Relaxed surfaces of CdPb2As2 (R-3m)

Miller indices refer to the conventional cell with roughly a = 4.3 Å, c = 48.5 Å. A slab's termination, or an adsorbate's site, needn't be the most stable one. Unless it was free, the lattice is the bulk crystal's, which may come from another functional.

A (0001) slab (4 As, 2 Cd and 4 Pb atoms), relaxed in r2SCAN+rVV10:
10
Lattice="4.3747 0 0 -2.1873 3.7886 0 0 0 28.1315" pbc="T T F"
Pb 0 0 7.181
As 2.187 1.263 8.595
Pb 0 2.526 10.368
As 0 0 12.163
Cd 2.187 1.263 13.113
Cd 0 0 15.018
As 2.187 1.263 15.968
Pb 0 2.526 17.764
As 0 0 19.537
Pb 2.187 1.263 20.951

A (0 1 -1 11) slab (16 As, 8 Cd and 16 Pb atoms), relaxed in r2SCAN+rVV10:
40
Lattice="4.3747 0 0 2.1873 21.3321 0 0 0 25.3576" pbc="T T F"
As 4.375 20.259 7.258
As 2.187 3.408 7.361
Pb 2.187 18.392 7.44
Pb 4.375 0.929 7.535
Cd 4.375 4.814 7.48
As 4.375 7.163 8.835
Pb 2.187 9.075 9.334
Cd 2.187 5.571 9.428
As 4.375 11.455 9.565
Cd 2.187 2.556 9.93
Pb 2.187 13.2 9.914
Pb 4.375 16.107 10.245
Pb 4.375 20.108 10.182
As 2.187 17.955 10.296
As 4.375 1.011 10.478
As 2.187 4.623 11.926
Pb 4.375 6.727 12.013
Cd 4.375 3.134 12.335
As 2.187 8.975 12.261
Pb 4.375 10.81 12.265
Cd 4.375 0.056 13.022
Pb 2.187 13.713 13.092
As 4.375 15.548 13.097
Pb 2.187 17.795 13.345
As 4.375 19.9 13.432
As 4.375 2.179 14.88
As 4.375 6.568 15.062
Pb 2.187 8.416 15.113
Pb 2.187 4.415 15.176
Cd 2.187 0.634 15.428
Pb 4.375 11.323 15.444
As 2.187 13.068 15.793
Cd 4.375 18.952 15.93
Pb 4.375 15.447 16.024
As 2.187 17.359 16.522
Pb 4.375 2.261 17.822
Pb 4.375 6.131 17.918
Cd 2.187 19.709 17.878
As 4.375 21.114 17.997
As 2.187 4.264 18.1
